Relaxed surfaces of Ti3B4 (Immm)

Miller indices refer to the conventional cell with roughly a = 3.0 Å, b = 3.3 Å, c = 13.7 Å. A slab's termination, or an adsorbate's site, needn't be the most stable one. Unless it was free, the lattice is the bulk crystal's, which may come from another functional.

A (001) slab with O added as an adsorbate (B32OTi24), relaxed in r2SCAN with the first 28 atoms held:
57
Lattice="0 6.5123 0 -6.0664 -3.2562 0 0 0 26.6426" pbc="T T F"
Ti -4.55 0 6.182
Ti -1.517 0 6.182
Ti -4.55 3.256 6.182
Ti -1.517 3.256 6.182
B -3.033 -1.628 6.873
B -3.033 1.628 6.873
B 0 1.628 6.873
B 0 4.884 6.873
B -4.55 -1.628 7.774
B -4.55 1.628 7.774
B -1.517 1.628 7.774
B -1.517 4.884 7.774
Ti -3.033 0 8.649
Ti 0 0 8.649
Ti -3.033 3.256 8.649
Ti 0 3.256 8.649
B -4.55 -1.628 9.546
B -4.55 1.628 9.546
B -1.517 1.628 9.546
B -1.517 4.884 9.546
B -3.033 -1.628 10.467
B -3.033 1.628 10.467
B 0 1.628 10.467
B 0 4.884 10.467
Ti -4.55 0 11.18
Ti -1.517 0 11.18
Ti -4.55 3.256 11.18
Ti -1.517 3.256 11.18
Ti -3.033 1.631 12.963
Ti 0 1.631 12.963
Ti -3.033 4.882 12.963
Ti 0 4.882 12.963
B -4.552 0 13.682
B -1.517 0 13.669
B -4.548 3.256 13.682
B -1.517 3.256 13.683
B -6.065 0 14.608
B -3.032 0 14.59
B -0.001 0 14.59
B -3.035 3.256 14.608
Ti -4.55 -1.628 15.5
Ti -4.55 1.628 15.5
Ti -1.517 1.644 15.493
Ti -1.517 4.868 15.493
B -3.053 0 16.338
B -6.046 3.256 16.338
B -6.062 0 16.401
B -3.037 3.256 16.401
B -1.517 0 17.146
B -4.548 0 17.29
B -4.551 3.256 17.29
B -1.517 3.256 17.317
Ti -3.002 -1.578 17.97
Ti -3.002 1.578 17.97
Ti -0.031 1.578 17.97
Ti -0.031 4.934 17.97
O -1.517 0 18.644

A (001) slab with O added as an adsorbate (B32OTi24), relaxed in r2SCAN with the first 28 atoms held:
57
Lattice="0 6.5123 0 -6.0664 -3.2562 0 0 0 26.6426" pbc="T T F"
Ti -4.55 0 6.182
Ti -1.517 0 6.182
Ti -4.55 3.256 6.182
Ti -1.517 3.256 6.182
B -3.033 -1.628 6.873
B -3.033 1.628 6.873
B 0 1.628 6.873
B 0 4.884 6.873
B -4.55 -1.628 7.774
B -4.55 1.628 7.774
B -1.517 1.628 7.774
B -1.517 4.884 7.774
Ti -3.033 0 8.649
Ti 0 0 8.649
Ti -3.033 3.256 8.649
Ti 0 3.256 8.649
B -4.55 -1.628 9.546
B -4.55 1.628 9.546
B -1.517 1.628 9.546
B -1.517 4.884 9.546
B -3.033 -1.628 10.467
B -3.033 1.628 10.467
B 0 1.628 10.467
B 0 4.884 10.467
Ti -4.55 0 11.18
Ti -1.517 0 11.18
Ti -4.55 3.256 11.18
Ti -1.517 3.256 11.18
Ti -3.033 -1.628 12.963
Ti -3.034 1.628 12.954
Ti 0 1.628 12.963
Ti 0 4.884 12.954
B -4.55 -0.002 13.688
B -1.517 0 13.685
B -4.55 3.258 13.688
B -1.517 3.256 13.685
B -3.025 -0.002 14.606
B -0.009 0.003 14.606
B -3.025 3.259 14.606
B -0.009 3.254 14.606
Ti -4.55 -1.628 15.508
Ti -4.55 1.628 15.479
Ti -1.514 1.628 15.518
Ti -1.519 4.884 15.518
B -3.023 0.003 16.382
B -0.011 -0.002 16.382
B -3.023 3.254 16.382
B -0.011 3.259 16.382
B -4.55 0.061 17.2
B -4.55 3.195 17.2
B -1.517 0 17.321
B -1.517 3.256 17.321
Ti -6.048 1.628 17.955
Ti -3.052 1.628 17.955
Ti -5.897 -1.628 18.11
Ti -3.203 -1.628 18.11
O -4.55 -1.627 19.422
